Relaxed crystal structures

La2Ni15In11 (Cm), relaxed in r2SCAN:
{"group": "Cm", "cell": {"a": 12.163, "b": 12.373, "c": 7.97, "beta": 130.59}, "sites": [["La", "4b", 0, 0.2472, 0], ["Ni", "2a", 0.0077, 0, 0.511], ["Ni", "2a", 0.2481, 0, 0.1761], ["Ni", "2a", 0.2659, 0, 0.6904], ["Ni", "2a", 0.509, 0, 0.5104], ["Ni", "2a", 0.7525, 0, 0.3309], ["Ni", "2a", 0.7695, 0, 0.8471], ["Ni", "2a", 0.9579, 0, 0.7689], ["Ni", "4b", 0.0962, 0.1719, 0.4738], ["Ni", "4b", 0.0956, 0.3261, 0.7198], ["Ni", "4b", 0.4185, 0.3303, 0.5426], ["Ni", "4b", 0.4225, 0.1706, 0.2962], ["In", "2a", 0.046, 0, 0.2046], ["In", "2a", 0.4627, 0, 0.1389], ["In", "2a", 0.553, 0, 0.8776], ["In", "4b", 0.1885, 0.1314, 0.8723], ["In", "4b", 0.2074, 0.3669, 0.5375], ["In", "4b", 0.3141, 0.139, 0.4864], ["In", "4b", 0.3141, 0.3599, 0.1428]]}

FeNi3Be2 (P4/mmm), relaxed in r2SCAN:
{"group": "P4/mmm", "cell": {"a": 2.539, "c": 8.857}, "sites": [["Fe", "1a", 0, 0, 0], ["Ni", "1d", 0.5, 0.5, 0.5], ["Ni", "2h", 0.5, 0.5, 0.1989], ["Be", "2g", 0, 0, 0.3485]]}

Ho3Fe2Ni7 (R-3m), relaxed in r2SCAN:
{"group": "R-3m", "cell": {"a": 4.979, "c": 23.919}, "sites": [["Ho", "3a", 0, 0, 0], ["Ho", "6c", 0, 0, 0.1394], ["Fe", "6c", 0, 0, 0.3324], ["Ni", "3b", 0, 0, 0.5], ["Ni", "18h", 0.1656, 0.8344, 0.4145]]}

Mn2Ni (Pnma), relaxed in r2SCAN:
{"group": "Pnma", "cell": {"a": 5.025, "b": 4.076, "c": 7.577}, "sites": [["Mn", "4c", 0.0826, 0.25, 0.2785], ["Mn", "4c", 0.1528, 0.25, 0.9363], ["Ni", "4c", 0.1539, 0.25, 0.603]]}

Mn2Ni (I4/mmm), relaxed in r2SCAN:
{"group": "I4/mmm", "cell": {"a": 2.979, "c": 8.846}, "sites": [["Ni", "2a", 0, 0, 0], ["Mn", "4e", 0, 0, 0.3392]]}
